Relaxed structures from a DFT study of these cases:
- the reaction ZnCl2* + PMe3(g) → ZnCl2(PMe3)* at a top Zn atom (originally bonded to 3 O) on bare wurtzite ZnO(10-10)
- the reaction ZnCl2(PMe3)* + 2 H* (on O) → Zn vacancy holding 2 H + ZnCl2(PMe3)(g) at a top Zn atom (originally bonded to 3 O) on bare wurtzite ZnO(10-10)
- the reaction Zn* + 2 HCl(g) + PMe3(g) → Zn vacancy holding 2 H + ZnCl2(PMe3)(g) at a top Zn atom (originally bonded to 3 O) on bare wurtzite ZnO(10-10)
- the etch reaction ZnO(s) + 2 HCl(g) + PMe3(g) → ZnCl2(PMe3)(g) + H2O(g) of bulk ZnO (P63mc)
- a top Zn atom (originally bonded to 3 O) carrying 2 Cl (the surface has 2 H on its O atoms) on bare wurtzite ZnO(10-10)
- a top Zn atom (originally bonded to 3 O) carrying 2 Cl and 1 PMe3 (the surface has 2 H on its O atoms) on bare wurtzite ZnO(10-10)

They can include metastable forms and reference structures, such as a clean host or a free molecule. Learned potentials proposed many of the starting structures, and made any amorphous part.

A slab (C3Cl2H11O64PZn64), relaxed in r2SCAN+rVV10 with the first 64 atoms held:
145
Lattice="12.232 0 0 -5.4269 10.9622 0 0 0 30" pbc="T T F"
O 2.527 0.332 6
O 8.643 0.332 6
O 4.228 3.072 6
O 10.344 3.072 6
O -0.187 5.813 6
O 5.929 5.813 6
O 1.514 8.554 6
O 7.63 8.554 6
Zn 0.992 1.289 6.344
Zn 7.108 1.289 6.344
Zn 2.693 4.03 6.344
Zn 8.809 4.03 6.344
Zn -1.722 6.77 6.344
Zn 4.394 6.77 6.344
Zn -0.02 9.511 6.344
Zn 6.096 9.511 6.344
Zn 3.892 1.382 6.815
Zn 10.008 1.382 6.815
Zn -0.522 4.123 6.815
Zn 5.593 4.123 6.815
Zn 1.179 6.863 6.815
Zn 7.295 6.863 6.815
Zn -3.236 9.604 6.815
Zn 2.88 9.604 6.815
O 5.562 0.35 6.964
O 11.678 0.35 6.964
O 1.147 3.091 6.964
O 7.263 3.091 6.964
O 2.848 5.832 6.964
O 8.964 5.832 6.964
O -1.566 8.572 6.964
O 4.55 8.572 6.964
O 3.349 1.715 8.765
O 9.465 1.715 8.765
O -1.066 4.455 8.765
O 5.05 4.455 8.765
O 0.635 7.196 8.765
O 6.751 7.196 8.765
O -3.779 9.936 8.765
O 2.336 9.936 8.765
Zn 6.102 0.01 8.878
Zn 12.218 0.01 8.878
Zn 1.687 2.75 8.878
Zn 7.803 2.75 8.878
Zn 3.389 5.491 8.878
Zn 9.505 5.491 8.878
Zn -1.026 8.231 8.878
Zn 5.09 8.231 8.878
Zn 3.021 0.02 9.675
Zn 9.136 0.02 9.675
Zn 4.722 2.76 9.675
Zn 10.838 2.76 9.675
Zn 0.307 5.501 9.675
Zn 6.423 5.501 9.675
Zn 2.008 8.242 9.675
Zn 8.124 8.242 9.675
O 0.285 1.722 9.758
O 6.401 1.722 9.758
O 1.986 4.463 9.758
O 8.102 4.463 9.758
O -2.428 7.203 9.758
O 3.688 7.203 9.758
O -0.727 9.944 9.758
O 5.389 9.944 9.758
O 7.589 8.572 11.522
O 2.497 0.352 11.563
O 8.584 0.367 11.553
Zn 0.816 1.382 11.643
Zn 6.897 1.399 11.637
O 4.211 3.067 11.614
O 10.309 3.089 11.56
Zn 2.536 4.122 11.639
Zn 8.629 4.125 11.62
O -0.204 5.822 11.563
O 5.897 5.829 11.554
Zn -1.88 6.862 11.614
Zn 4.236 6.89 11.649
O 1.48 8.573 11.554
Zn -0.187 9.624 11.642
Zn 5.922 9.607 11.646
Zn 10.006 1.366 12.421
Zn -0.512 4.109 12.431
Zn 1.202 6.86 12.436
Zn -3.209 9.564 12.37
Zn 2.876 9.611 12.438
Zn 3.859 1.355 12.535
O 7.239 3.111 12.542
Zn 5.572 4.174 12.514
O 8.958 5.823 12.509
Zn 7.277 6.894 12.492
O -1.553 8.545 12.534
O 11.667 0.35 12.56
O 5.546 0.353 12.567
O 1.152 3.081 12.561
O 2.865 5.818 12.558
O 4.533 8.589 12.559
O -3.82 9.855 14.239
O 9.43 1.742 14.336
O -1.121 4.489 14.339
O 0.631 7.218 14.338
O 6.839 7.256 14.31
O 2.282 9.958 14.339
Zn 7.713 2.673 14.395
Zn -2.751 5.658 14.372
Zn 6.019 0.016 14.521
O 3.318 1.593 14.477
Zn 1.703 2.729 14.508
O 5.13 4.477 14.474
Zn 3.413 5.494 14.508
Zn 5.196 8.235 14.518
Zn -1.073 8.268 14.468
Zn 6.756 10.953 14.521
H -4.059 8.963 14.566
Zn -1.22 2.661 14.888
Zn 0.469 5.401 14.905
Zn 2.215 8.139 14.924
Zn 3.833 10.884 14.94
Zn 4.824 2.657 15.012
O 0.295 1.703 15.289
O 2.006 4.449 15.289
O 8.119 4.442 15.259
Zn 6.466 5.684 15.275
O 3.753 7.199 15.297
O -0.737 9.918 15.339
O 5.362 9.959 15.328
O 6.396 1.716 15.354
O -2.341 7.171 15.39
Zn -2.401 10.798 15.381
H 8.304 4.363 16.203
Zn -3.209 7.677 16.974
H 0.32 7.299 17.131
Cl -3.5 10.009 17.301
Cl 7.099 6.419 17.454
H -0.137 8.959 17.496
C 0.017 7.971 17.939
H -0.962 5.055 18.238
P -1.551 7.36 18.625
H 0.804 7.996 18.696
C -1.183 5.65 19.126
H -2.052 5.218 19.622
H -0.323 5.609 19.797
H -1.909 9.32 19.956
C -1.76 8.265 20.185
H -2.647 7.898 20.701
H -0.888 8.148 20.831

A slab (C3Cl2H11O64PZn64), relaxed in r2SCAN+rVV10 with the first 64 atoms held:
145
Lattice="12.232 0 0 -5.4269 10.9622 0 0 0 30" pbc="T T F"
O 2.527 0.332 6
O 8.643 0.332 6
O 4.228 3.072 6
O 10.344 3.072 6
O -0.187 5.813 6
O 5.929 5.813 6
O 1.514 8.554 6
O 7.63 8.554 6
Zn 0.992 1.289 6.344
Zn 7.108 1.289 6.344
Zn 2.693 4.03 6.344
Zn 8.809 4.03 6.344
Zn -1.722 6.77 6.344
Zn 4.394 6.77 6.344
Zn -0.02 9.511 6.344
Zn 6.096 9.511 6.344
Zn 3.892 1.382 6.815
Zn 10.008 1.382 6.815
Zn -0.522 4.123 6.815
Zn 5.593 4.123 6.815
Zn 1.179 6.863 6.815
Zn 7.295 6.863 6.815
Zn -3.236 9.604 6.815
Zn 2.88 9.604 6.815
O 5.562 0.35 6.964
O 11.678 0.35 6.964
O 1.147 3.091 6.964
O 7.263 3.091 6.964
O 2.848 5.832 6.964
O 8.964 5.832 6.964
O -1.566 8.572 6.964
O 4.55 8.572 6.964
O 3.349 1.715 8.765
O 9.465 1.715 8.765
O -1.066 4.455 8.765
O 5.05 4.455 8.765
O 0.635 7.196 8.765
O 6.751 7.196 8.765
O -3.779 9.936 8.765
O 2.336 9.936 8.765
Zn 6.102 0.01 8.878
Zn 12.218 0.01 8.878
Zn 1.687 2.75 8.878
Zn 7.803 2.75 8.878
Zn 3.389 5.491 8.878
Zn 9.505 5.491 8.878
Zn -1.026 8.231 8.878
Zn 5.09 8.231 8.878
Zn 3.021 0.02 9.675
Zn 9.136 0.02 9.675
Zn 4.722 2.76 9.675
Zn 10.838 2.76 9.675
Zn 0.307 5.501 9.675
Zn 6.423 5.501 9.675
Zn 2.008 8.242 9.675
Zn 8.124 8.242 9.675
O 0.285 1.722 9.758
O 6.401 1.722 9.758
O 1.986 4.463 9.758
O 8.102 4.463 9.758
O -2.428 7.203 9.758
O 3.688 7.203 9.758
O -0.727 9.944 9.758
O 5.389 9.944 9.758
O 7.594 8.581 11.524
O 2.494 0.347 11.552
O 8.583 0.364 11.556
Zn 0.827 1.379 11.641
Zn 6.888 1.409 11.649
O 4.214 3.077 11.617
O 10.318 3.097 11.555
Zn 8.629 4.117 11.63
O -0.197 5.812 11.556
O 5.878 5.83 11.564
Zn -1.869 6.861 11.616
Zn 4.209 6.874 11.638
O 1.479 8.561 11.559
Zn -0.204 9.623 11.636
Zn 5.946 9.619 11.626
Zn 2.531 4.116 11.653
Zn 7.344 6.845 12.345
Zn 9.988 1.394 12.415
Zn -0.504 4.107 12.439
Zn 1.179 6.855 12.448
Zn 2.853 9.616 12.419
Zn 3.844 1.352 12.539
O 7.249 3.1 12.545
Zn 5.59 4.154 12.534
O 8.981 5.817 12.502
O -1.56 8.548 12.504
Zn -3.237 9.582 12.498
O 5.542 0.344 12.556
O 11.634 0.355 12.56
O 1.156 3.068 12.591
O 2.856 5.823 12.587
O 4.538 8.6 12.554
O 6.797 7.254 14.228
O 9.455 1.758 14.339
O -1.097 4.516 14.331
O 0.559 7.198 14.344
O -3.804 9.898 14.283
O 2.311 9.925 14.349
Zn 0.143 0.07 14.41
Zn 9.431 5.57 14.442
Zn 5.063 8.167 14.407
Zn -1.178 8.262 14.445
Zn 5.999 0.007 14.503
O 3.362 1.629 14.48
Zn 7.754 2.826 14.485
O 5.157 4.522 14.49
Zn 3.43 5.479 14.539
Zn 1.716 2.7 14.558
H 7.529 7.822 14.551
Zn 9.154 0.023 14.927
Zn -1.243 2.724 14.941
Zn 0.504 5.376 14.911
Zn 2.105 8.117 14.941
Zn 4.887 2.666 14.999
O 0.247 1.725 15.342
O 6.45 1.691 15.291
O 2.029 4.436 15.326
O 8.161 4.464 15.32
O 3.693 7.232 15.308
O -2.556 7.251 15.275
O -0.706 9.874 15.335
O 5.356 9.972 15.325
Zn -2.399 10.738 15.304
Zn 6.619 5.538 15.39
H 5.619 9.825 16.243
H -1.467 4.952 16.926
H 0.055 7.388 16.926
Zn -3.302 7.832 16.904
Cl 6.767 6.91 17.287
Cl -3.431 10.088 17.394
C -1.615 5.057 18.004
C -0.12 7.508 17.999
H 9.681 4.551 18.247
H -0.113 8.58 18.202
P -1.764 6.83 18.377
H -0.784 4.593 18.54
H 0.668 7.006 18.564
C -1.892 6.921 20.187
H -2.824 6.455 20.507
H -1.91 7.968 20.491
H -1.051 6.419 20.67

A slab (C3Cl2H11O64PZn64), relaxed in r2SCAN+rVV10 with the first 64 atoms held:
145
Lattice="12.232 0 0 -5.4269 10.9622 0 0 0 30" pbc="T T F"
O 2.527 0.332 6
O 8.643 0.332 6
O 4.228 3.072 6
O 10.344 3.072 6
O -0.187 5.813 6
O 5.929 5.813 6
O 1.514 8.554 6
O 7.63 8.554 6
Zn 0.992 1.289 6.344
Zn 7.108 1.289 6.344
Zn 2.693 4.03 6.344
Zn 8.809 4.03 6.344
Zn -1.722 6.77 6.344
Zn 4.394 6.77 6.344
Zn -0.02 9.511 6.344
Zn 6.096 9.511 6.344
Zn 3.892 1.382 6.815
Zn 10.008 1.382 6.815
Zn -0.522 4.123 6.815
Zn 5.593 4.123 6.815
Zn 1.179 6.863 6.815
Zn 7.295 6.863 6.815
Zn -3.236 9.604 6.815
Zn 2.88 9.604 6.815
O 5.562 0.35 6.964
O 11.678 0.35 6.964
O 1.147 3.091 6.964
O 7.263 3.091 6.964
O 2.848 5.832 6.964
O 8.964 5.832 6.964
O -1.566 8.572 6.964
O 4.55 8.572 6.964
O 3.349 1.715 8.765
O 9.465 1.715 8.765
O -1.066 4.455 8.765
O 5.05 4.455 8.765
O 0.635 7.196 8.765
O 6.751 7.196 8.765
O -3.779 9.936 8.765
O 2.336 9.936 8.765
Zn 6.102 0.01 8.878
Zn 12.218 0.01 8.878
Zn 1.687 2.75 8.878
Zn 7.803 2.75 8.878
Zn 3.389 5.491 8.878
Zn 9.505 5.491 8.878
Zn -1.026 8.231 8.878
Zn 5.09 8.231 8.878
Zn 3.021 0.02 9.675
Zn 9.136 0.02 9.675
Zn 4.722 2.76 9.675
Zn 10.838 2.76 9.675
Zn 0.307 5.501 9.675
Zn 6.423 5.501 9.675
Zn 2.008 8.242 9.675
Zn 8.124 8.242 9.675
O 0.285 1.722 9.758
O 6.401 1.722 9.758
O 1.986 4.463 9.758
O 8.102 4.463 9.758
O -2.428 7.203 9.758
O 3.688 7.203 9.758
O -0.727 9.944 9.758
O 5.389 9.944 9.758
O 5.906 5.839 11.543
O 7.593 8.56 11.528
O 2.478 0.342 11.558
O 8.59 0.361 11.553
Zn 0.795 1.378 11.641
Zn 6.921 1.401 11.622
O 4.207 3.078 11.621
O 10.306 3.086 11.564
Zn 2.527 4.136 11.643
Zn 8.628 4.141 11.628
O -0.2 5.825 11.56
Zn -1.886 6.86 11.63
O 1.481 8.578 11.56
Zn -0.189 9.614 11.625
Zn 4.251 6.898 11.65
Zn 5.926 9.591 11.653
Zn 10.009 1.366 12.429
Zn -0.53 4.123 12.447
Zn 1.197 6.861 12.441
Zn -3.216 9.555 12.382
Zn 2.896 9.6 12.427
O 5.533 0.375 12.538
Zn 3.831 1.359 12.493
O 1.145 3.078 12.549
O 7.225 3.093 12.535
Zn 5.586 4.197 12.503
O 8.983 5.816 12.531
Zn 7.303 6.877 12.52
O -1.544 8.559 12.535
O 11.663 0.337 12.568
O 2.869 5.831 12.559
O 4.536 8.586 12.577
O 9.396 1.73 14.335
O 6.779 7.201 14.303
O -3.807 9.859 14.261
O 2.276 9.989 14.331
Zn 7.818 2.899 14.385
O -1.076 4.51 14.36
O 0.608 7.193 14.351
Zn 0.549 10.891 14.39
O 3.31 1.537 14.47
Zn 1.658 2.686 14.481
O 5.17 4.497 14.465
Zn 3.47 5.546 14.5
Zn 9.429 5.599 14.476
Zn -1.102 8.239 14.478
Zn 6.755 10.94 14.533
Zn 5.193 8.194 14.576
H -3.994 8.953 14.585
Zn -1.282 2.693 14.924
Zn 4.632 2.782 14.914
Zn 0.562 5.354 14.893
Zn 2.16 8.168 14.927
Zn 3.865 10.867 14.911
O 2.107 4.392 15.242
O 0.243 1.71 15.282
O 6.328 1.76 15.291
Zn 6.678 5.616 15.348
O 3.686 7.238 15.325
O -2.5 7.276 15.313
O 5.368 9.94 15.346
O 8.183 4.437 15.367
O -0.696 9.896 15.361
Zn -2.382 10.745 15.42
H 6.521 1.663 16.231
H 0.07 7.29 16.944
H -1.509 4.86 16.969
Zn -3.345 7.694 16.951
Cl -3.418 10.026 17.365
Cl 6.869 6.688 17.469
C -1.646 4.977 18.047
C -0.088 7.39 18.021
H 9.639 4.499 18.301
H -0.041 8.454 18.253
P -1.747 6.756 18.411
H -0.824 4.495 18.58
H 0.695 6.851 18.559
C -1.863 6.849 20.223
H -2.814 6.422 20.543
H -1.837 7.894 20.531
H -1.044 6.309 20.702

A slab (C3Cl2H11O64PZn64), relaxed in r2SCAN+rVV10 with the first 64 atoms held:
145
Lattice="12.232 0 0 -5.4269 10.9622 0 0 0 30" pbc="T T F"
O 2.527 0.332 6
O 8.643 0.332 6
O 4.228 3.072 6
O 10.344 3.072 6
O -0.187 5.813 6
O 5.929 5.813 6
O 1.514 8.554 6
O 7.63 8.554 6
Zn 0.992 1.289 6.344
Zn 7.108 1.289 6.344
Zn 2.693 4.03 6.344
Zn 8.809 4.03 6.344
Zn -1.722 6.77 6.344
Zn 4.394 6.77 6.344
Zn -0.02 9.511 6.344
Zn 6.096 9.511 6.344
Zn 3.892 1.382 6.815
Zn 10.008 1.382 6.815
Zn -0.522 4.123 6.815
Zn 5.593 4.123 6.815
Zn 1.179 6.863 6.815
Zn 7.295 6.863 6.815
Zn -3.236 9.604 6.815
Zn 2.88 9.604 6.815
O 5.562 0.35 6.964
O 11.678 0.35 6.964
O 1.147 3.091 6.964
O 7.263 3.091 6.964
O 2.848 5.832 6.964
O 8.964 5.832 6.964
O -1.566 8.572 6.964
O 4.55 8.572 6.964
O 3.349 1.715 8.765
O 9.465 1.715 8.765
O -1.066 4.455 8.765
O 5.05 4.455 8.765
O 0.635 7.196 8.765
O 6.751 7.196 8.765
O -3.779 9.936 8.765
O 2.336 9.936 8.765
Zn 6.102 0.01 8.878
Zn 12.218 0.01 8.878
Zn 1.687 2.75 8.878
Zn 7.803 2.75 8.878
Zn 3.389 5.491 8.878
Zn 9.505 5.491 8.878
Zn -1.026 8.231 8.878
Zn 5.09 8.231 8.878
Zn 3.021 0.02 9.675
Zn 9.136 0.02 9.675
Zn 4.722 2.76 9.675
Zn 10.838 2.76 9.675
Zn 0.307 5.501 9.675
Zn 6.423 5.501 9.675
Zn 2.008 8.242 9.675
Zn 8.124 8.242 9.675
O 0.285 1.722 9.758
O 6.401 1.722 9.758
O 1.986 4.463 9.758
O 8.102 4.463 9.758
O -2.428 7.203 9.758
O 3.688 7.203 9.758
O -0.727 9.944 9.758
O 5.389 9.944 9.758
O 7.615 8.565 11.546
O 2.506 0.328 11.567
O 8.604 0.354 11.55
Zn 0.842 1.374 11.636
Zn 6.922 1.378 11.618
O 4.174 3.084 11.558
O 10.31 3.071 11.573
Zn 8.65 4.145 11.606
O -0.215 5.825 11.565
O 5.908 5.833 11.563
Zn -1.893 6.884 11.634
Zn 4.231 6.862 11.637
O 1.487 8.582 11.563
Zn -0.2 9.625 11.637
Zn 5.951 9.593 11.62
Zn 2.501 4.133 11.656
Zn 10.017 1.34 12.446
Zn -0.526 4.115 12.441
Zn 1.178 6.874 12.445
Zn 2.896 9.612 12.449
Zn 3.874 1.387 12.485
O 7.238 3.107 12.47
Zn 5.546 4.132 12.459
O 8.969 5.821 12.531
Zn 7.303 6.9 12.518
O 4.557 8.579 12.548
Zn -3.255 9.57 12.533
O 11.679 0.325 12.555
O 5.559 0.359 12.561
O 1.132 3.071 12.581
O 2.844 5.835 12.572
O -1.549 8.563 12.551
Zn 7.854 2.804 14.285
O 2.356 9.951 14.334
Zn 0.117 0.007 14.415
O 3.388 1.696 14.398
O 9.474 1.682 14.351
O 5.053 4.404 14.38
O -1.104 4.49 14.367
Zn 9.432 5.525 14.442
O 0.592 7.205 14.367
O 6.77 7.161 14.361
Zn 5.128 8.11 14.405
O -3.74 9.92 14.372
Zn 6.091 0.008 14.458
Zn 1.701 2.701 14.533
Zn 3.412 5.494 14.526
Zn -1.072 8.284 14.486
Zn -1.221 2.664 14.929
Zn 0.503 5.381 14.924
Zn 6.592 5.409 14.945
Zn 2.147 8.157 14.961
Zn -2.246 10.826 15.01
O 6.505 1.757 15.247
H -3.309 7.756 15.168
Zn 9.1 0.028 15.288
O 0.279 1.681 15.34
Zn 4.755 2.716 15.286
O 2.023 4.425 15.308
O 8.129 4.395 15.332
O -2.496 7.233 15.282
O 3.7 7.221 15.321
O 5.373 9.948 15.31
O -0.648 9.937 15.36
H 5.641 9.772 16.219
H -2.076 4.216 16.882
Zn 7.041 2.145 17.039
H 8.051 5.868 17.373
Cl 8.401 0.212 17.482
Cl 4.809 2.706 17.629
H 10.48 2.721 17.815
C 10.063 3.73 17.855
P 8.295 3.655 18.26
C 7.737 5.38 18.296
H 6.649 5.41 18.376
H -1.622 4.312 18.599
H 8.177 5.901 19.15
C 8.259 3.132 20.002
H 8.646 2.115 20.082
H 7.227 3.136 20.355
H 8.856 3.798 20.627

A slab (C3Cl2H11O64PZn64), relaxed in r2SCAN+rVV10 with the first 64 atoms held:
145
Lattice="12.232 0 0 -5.4269 10.9622 0 0 0 30" pbc="T T F"
O 2.527 0.332 6
O 8.643 0.332 6
O 4.228 3.072 6
O 10.344 3.072 6
O -0.187 5.813 6
O 5.929 5.813 6
O 1.514 8.554 6
O 7.63 8.554 6
Zn 0.992 1.289 6.344
Zn 7.108 1.289 6.344
Zn 2.693 4.03 6.344
Zn 8.809 4.03 6.344
Zn -1.722 6.77 6.344
Zn 4.394 6.77 6.344
Zn -0.02 9.511 6.344
Zn 6.096 9.511 6.344
Zn 3.892 1.382 6.815
Zn 10.008 1.382 6.815
Zn -0.522 4.123 6.815
Zn 5.593 4.123 6.815
Zn 1.179 6.863 6.815
Zn 7.295 6.863 6.815
Zn -3.236 9.604 6.815
Zn 2.88 9.604 6.815
O 5.562 0.35 6.964
O 11.678 0.35 6.964
O 1.147 3.091 6.964
O 7.263 3.091 6.964
O 2.848 5.832 6.964
O 8.964 5.832 6.964
O -1.566 8.572 6.964
O 4.55 8.572 6.964
O 3.349 1.715 8.765
O 9.465 1.715 8.765
O -1.066 4.455 8.765
O 5.05 4.455 8.765
O 0.635 7.196 8.765
O 6.751 7.196 8.765
O -3.779 9.936 8.765
O 2.336 9.936 8.765
Zn 6.102 0.01 8.878
Zn 12.218 0.01 8.878
Zn 1.687 2.75 8.878
Zn 7.803 2.75 8.878
Zn 3.389 5.491 8.878
Zn 9.505 5.491 8.878
Zn -1.026 8.231 8.878
Zn 5.09 8.231 8.878
Zn 3.021 0.02 9.675
Zn 9.136 0.02 9.675
Zn 4.722 2.76 9.675
Zn 10.838 2.76 9.675
Zn 0.307 5.501 9.675
Zn 6.423 5.501 9.675
Zn 2.008 8.242 9.675
Zn 8.124 8.242 9.675
O 0.285 1.722 9.758
O 6.401 1.722 9.758
O 1.986 4.463 9.758
O 8.102 4.463 9.758
O -2.428 7.203 9.758
O 3.688 7.203 9.758
O -0.727 9.944 9.758
O 5.389 9.944 9.758
O 7.615 8.565 11.546
O 2.506 0.328 11.567
O 8.604 0.355 11.55
Zn 0.842 1.374 11.636
Zn 6.922 1.379 11.618
O 4.175 3.085 11.558
O 10.31 3.07 11.573
Zn 8.65 4.145 11.606
O -0.215 5.825 11.565
O 5.908 5.832 11.564
Zn -1.893 6.884 11.634
Zn 4.231 6.862 11.637
O 1.486 8.581 11.563
Zn -0.2 9.624 11.637
Zn 5.951 9.593 11.62
Zn 2.502 4.133 11.656
Zn 10.016 1.34 12.447
Zn -0.526 4.114 12.44
Zn 1.178 6.874 12.445
Zn 2.896 9.612 12.447
Zn 3.873 1.387 12.485
O 7.239 3.106 12.473
Zn 5.547 4.132 12.461
O 8.968 5.821 12.531
Zn 7.303 6.9 12.517
O 4.557 8.58 12.547
Zn -3.255 9.571 12.534
O 11.678 0.326 12.556
O 5.558 0.359 12.559
O 1.133 3.071 12.581
O 2.844 5.835 12.572
O -1.549 8.563 12.552
Zn 7.854 2.805 14.29
O 2.355 9.949 14.331
Zn 0.117 0.007 14.415
O 3.388 1.697 14.398
O 9.474 1.682 14.354
O 5.053 4.404 14.381
O -1.105 4.49 14.364
Zn 9.431 5.525 14.441
O 0.592 7.205 14.367
O 6.77 7.161 14.361
Zn 5.128 8.11 14.404
O -3.739 9.92 14.372
Zn 6.09 0.006 14.455
Zn 1.701 2.702 14.532
Zn 3.411 5.494 14.526
Zn -1.072 8.285 14.486
Zn -1.219 2.664 14.929
Zn 0.5 5.381 14.923
Zn 6.592 5.41 14.945
Zn 2.148 8.156 14.961
Zn -2.246 10.828 15.011
O 6.506 1.754 15.246
H -3.308 7.755 15.171
Zn 9.098 0.026 15.285
O 0.281 1.68 15.341
Zn 4.758 2.715 15.285
O 2.021 4.426 15.309
O 8.128 4.397 15.334
O -2.495 7.233 15.282
O 3.701 7.221 15.321
O 5.372 9.949 15.309
O -0.649 9.937 15.36
H 5.639 9.773 16.219
H 10.153 4.196 16.871
Zn 7.034 2.122 17.045
H 8.054 5.833 17.397
Cl 8.382 0.181 17.478
Cl 4.806 2.687 17.631
H 10.476 2.669 17.754
C 10.072 3.681 17.831
P 8.311 3.616 18.265
C 7.77 5.345 18.33
H 6.686 5.384 18.448
H -1.591 4.233 18.582
H 8.243 5.859 19.169
C 8.301 3.072 20.002
H 8.683 2.052 20.061
H 7.276 3.078 20.374
H 8.914 3.727 20.623

A slab (C3Cl2H11O64PZn64), relaxed in r2SCAN+rVV10 with the first 64 atoms held:
145
Lattice="12.232 0 0 -5.4269 10.9622 0 0 0 30" pbc="T T F"
O 2.527 0.332 6
O 8.643 0.332 6
O 4.228 3.072 6
O 10.344 3.072 6
O -0.187 5.813 6
O 5.929 5.813 6
O 1.514 8.554 6
O 7.63 8.554 6
Zn 0.992 1.289 6.344
Zn 7.108 1.289 6.344
Zn 2.693 4.03 6.344
Zn 8.809 4.03 6.344
Zn -1.722 6.77 6.344
Zn 4.394 6.77 6.344
Zn -0.02 9.511 6.344
Zn 6.096 9.511 6.344
Zn 3.892 1.382 6.815
Zn 10.008 1.382 6.815
Zn -0.522 4.123 6.815
Zn 5.593 4.123 6.815
Zn 1.179 6.863 6.815
Zn 7.295 6.863 6.815
Zn -3.236 9.604 6.815
Zn 2.88 9.604 6.815
O 5.562 0.35 6.964
O 11.678 0.35 6.964
O 1.147 3.091 6.964
O 7.263 3.091 6.964
O 2.848 5.832 6.964
O 8.964 5.832 6.964
O -1.566 8.572 6.964
O 4.55 8.572 6.964
O 3.349 1.715 8.765
O 9.465 1.715 8.765
O -1.066 4.455 8.765
O 5.05 4.455 8.765
O 0.635 7.196 8.765
O 6.751 7.196 8.765
O -3.779 9.936 8.765
O 2.336 9.936 8.765
Zn 6.102 0.01 8.878
Zn 12.218 0.01 8.878
Zn 1.687 2.75 8.878
Zn 7.803 2.75 8.878
Zn 3.389 5.491 8.878
Zn 9.505 5.491 8.878
Zn -1.026 8.231 8.878
Zn 5.09 8.231 8.878
Zn 3.021 0.02 9.675
Zn 9.136 0.02 9.675
Zn 4.722 2.76 9.675
Zn 10.838 2.76 9.675
Zn 0.307 5.501 9.675
Zn 6.423 5.501 9.675
Zn 2.008 8.242 9.675
Zn 8.124 8.242 9.675
O 0.285 1.722 9.758
O 6.401 1.722 9.758
O 1.986 4.463 9.758
O 8.102 4.463 9.758
O -2.428 7.203 9.758
O 3.688 7.203 9.758
O -0.727 9.944 9.758
O 5.389 9.944 9.758
O 7.586 8.573 11.542
O 2.471 0.347 11.568
O 8.609 0.372 11.564
Zn 6.929 1.417 11.634
O 4.197 3.059 11.584
O 10.339 3.118 11.578
Zn 2.524 4.117 11.641
Zn 8.63 4.128 11.641
O -0.217 5.818 11.55
O 5.923 5.825 11.554
Zn -1.898 6.835 11.608
Zn 4.261 6.877 11.645
O 1.482 8.568 11.551
Zn -0.178 9.612 11.609
Zn 5.912 9.604 11.647
Zn 0.796 1.404 11.651
Zn 10.027 1.399 12.433
Zn 1.227 6.812 12.396
Zn -3.264 9.594 12.426
Zn 2.893 9.597 12.409
O 5.535 0.354 12.52
Zn 3.842 1.364 12.498
Zn 5.578 4.142 12.461
Zn -0.506 4.156 12.529
O 2.891 5.808 12.543
O 8.971 5.823 12.549
Zn 7.298 6.897 12.52
O -1.599 8.576 12.457
O 11.677 0.332 12.581
O 1.148 3.086 12.576
O 7.251 3.093 12.573
O 4.536 8.576 12.564
O 0.636 7.204 14.238
O 9.471 1.771 14.346
O 6.744 7.206 14.327
Zn -1.04 8.186 14.27
O 2.325 9.95 14.329
Zn 6.114 0.052 14.381
O 3.333 1.612 14.444
O 5.045 4.431 14.387
O -1.061 4.541 14.438
O -3.741 9.875 14.389
Zn 1.69 2.777 14.529
Zn 7.776 2.78 14.515
Zn 3.373 5.492 14.517
Zn 9.419 5.492 14.465
Zn 5.144 8.205 14.543
Zn 6.757 10.935 14.536
H -3.856 8.971 14.751
Zn 2.176 8.119 14.891
Zn 3.878 10.914 14.879
Zn 4.868 2.641 14.98
Zn -1.19 2.707 14.96
Zn 6.595 5.477 14.975
O -2.513 7.3 15.168
O -0.641 9.847 15.217
O 0.315 1.681 15.296
O 6.419 1.673 15.346
O 1.969 4.478 15.318
Zn 0.426 5.544 15.275
O 3.698 7.196 15.336
O 8.101 4.451 15.371
O 5.359 9.939 15.352
Zn -2.322 10.885 15.363
H -2.346 7.244 16.116
Zn -0.287 9.357 17.03
H 3.525 9.612 17.136
Cl -0.098 6.996 17.285
H 7.279 1.235 17.375
Cl -2.322 10.398 17.654
H 2.938 8.174 17.964
C 3.065 9.254 18.06
C 7.181 0.867 18.401
P 1.464 10.043 18.378
H 6.307 1.357 18.834
H 3.752 9.47 18.882
H 8.065 1.111 18.993
H 0.97 8.492 20.143
C 1.071 9.576 20.087
H 0.125 10.03 20.382
H 1.861 9.903 20.766

A molecule (C3Cl2H9PZn), relaxed in r2SCAN+rVV10:
16
C3Cl2H9PZn
Zn 1.848 -1.519 0.431
Cl 3.368 -0.889 -0.955
Cl 1.661 -3.009 1.944
P 0.02 -0.087 0.058
C -1.5 -0.365 1.008
C 0.479 1.641 0.374
C -0.484 -0.101 -1.685
H -1.273 -0.308 2.073
H -1.876 -1.366 0.799
H -2.264 0.372 0.758
H -0.331 2.318 0.099
H 0.714 1.772 1.43
H 1.369 1.878 -0.208
H 0.394 0.091 -2.302
H -1.246 0.656 -1.879
H -0.879 -1.083 -1.946
